Relaxed structures: Si0.125Ge0.875/GaP0.5Sb0.5 on GaAs(110)

Each layer is strained to the substrate's lattice, and an alloy is one quasirandom cell.

A superlattice of the two layers (Ga32Ge56P16Sb16Si8), relaxed in r2SCAN:
128
Lattice="7.9917 0 0 0 11.302 0 0 0 32.3741" pbc="T T T"
Ge 3.987 0.028 0.945
Si 0.009 0.123 0.965
Ge 1.983 4.221 0.965
Ge 6.018 4.218 0.995
Ge 0.011 5.666 1.001
Ge 1.928 9.986 0.977
Ge 6.066 9.975 0.956
Ge 3.996 5.573 1.134
Si 0.008 1.46 2.938
Ge 3.992 1.475 2.94
Ge 6.037 2.846 3.005
Ge 1.958 2.868 2.999
Ge 0.007 7.154 2.952
Ge 3.99 7.154 2.988
Ge 1.992 8.593 2.999
Ge 5.999 8.572 2.968
Ge 0.029 0.047 4.907
Ge 3.967 0.038 4.93
Si 1.993 4.296 4.944
Ge 0.029 5.692 4.925
Ge 5.998 4.299 4.968
Ge 3.966 5.699 4.959
Si 1.996 9.958 4.967
Ge 5.996 9.959 4.962
Ge 0.011 1.46 6.937
Ge 3.984 1.488 6.907
Ge 1.99 2.914 6.914
Ge 0.013 7.127 6.91
Ge 3.985 7.135 6.944
Ge 6.003 8.538 6.94
Ge 1.99 8.574 6.934
Ge 6 2.878 6.95
Si 0.005 0.099 8.936
Ge 3.991 0.073 8.902
Ge 1.991 4.291 8.942
Ge 6 4.293 8.948
Ge 0.006 5.719 8.908
Ge 3.989 5.707 8.925
Ge 1.964 9.994 8.941
Ge 6.028 9.994 8.911
Si 0.005 1.444 10.892
Ge 3.991 1.468 10.904
Ge 6.026 2.846 10.935
Ge 1.965 2.859 10.947
Ge 0.004 7.14 10.891
Ge 3.99 7.149 10.886
Ge 1.992 8.572 10.946
Ge 5.998 8.555 10.887
Ge 3.956 5.697 12.843
Ge 3.966 0.048 12.895
Ge 0.029 0.06 12.879
Si 1.993 4.309 12.877
Ge 5.996 4.306 12.909
Ge 0.037 5.693 12.854
Si 1.995 9.963 12.915
Ge 5.994 9.956 12.882
Ge 1.993 2.908 14.844
Ge 6.001 8.392 14.758
Ge 0.036 1.459 14.907
Ge 3.959 1.462 14.892
Ge 5.998 2.826 14.872
Ge 0.027 7.042 14.877
Ge 3.966 7.035 14.883
Ge 1.984 8.524 14.863
P 6.02 4.155 16.815
Ga 0.007 5.502 16.76
Ga 3.994 5.459 16.752
P 1.963 9.887 16.821
Ga 3.835 11.282 16.798
Ga 0.14 0.099 16.929
P 1.978 4.163 16.865
Sb 6.008 9.882 16.889
Ga 6.142 2.786 18.754
Ga 1.992 8.57 18.76
P 0.057 1.432 18.926
Ga 1.882 2.911 18.949
Sb 3.929 6.894 18.905
Sb 3.973 1.391 18.981
Sb 0.059 6.895 18.972
Ga 5.988 8.391 18.986
Ga 0.017 0.27 21.029
Sb 6.029 4.097 21.029
Ga 3.808 5.431 21.027
Sb 1.95 9.881 21.031
P 1.929 4.064 21.08
Sb 6.054 9.894 21.08
Ga 0.158 5.586 21.223
Ga 3.992 0.104 21.254
P 0.034 1.411 23.139
Ga 1.978 2.767 23.114
Sb 3.964 6.925 23.123
Ga 6.181 8.262 23.09
P 3.952 1.427 23.179
Ga 6.003 2.65 23.21
P 0.076 6.901 23.17
Ga 1.851 8.434 23.218
Ga 0.015 5.45 25.037
Ga 3.838 11.256 25.012
Ga 0.119 0.097 25.146
P 1.961 4.09 25.111
P 6.044 4.092 25.075
Ga 3.998 5.31 25.141
P 1.932 9.907 25.06
Sb 6.02 9.861 25.117
Ga 6.153 2.775 27.014
Ga 1.99 8.597 26.998
P 0.06 1.429 27.157
Sb 3.972 1.389 27.203
Ga 1.874 2.909 27.196
Sb 0.056 6.915 27.21
Sb 3.922 6.9 27.188
Ga 5.982 8.412 27.244
Ga 0.011 0.247 29.257
P 1.918 4.064 29.318
Sb 6.028 4.085 29.269
Ga 3.814 5.425 29.318
Sb 1.951 9.874 29.27
Sb 6.051 9.889 29.346
Ga 3.993 0.091 29.481
Ga 0.135 5.592 29.476
P 0.013 1.396 31.394
P 3.975 1.423 31.409
Ga 1.984 2.786 31.357
P 0.039 6.967 31.409
Sb 3.986 7.015 31.361
Ga 5.997 2.693 31.471
Ga 6.18 8.417 31.469
Ga 1.84 8.467 31.471
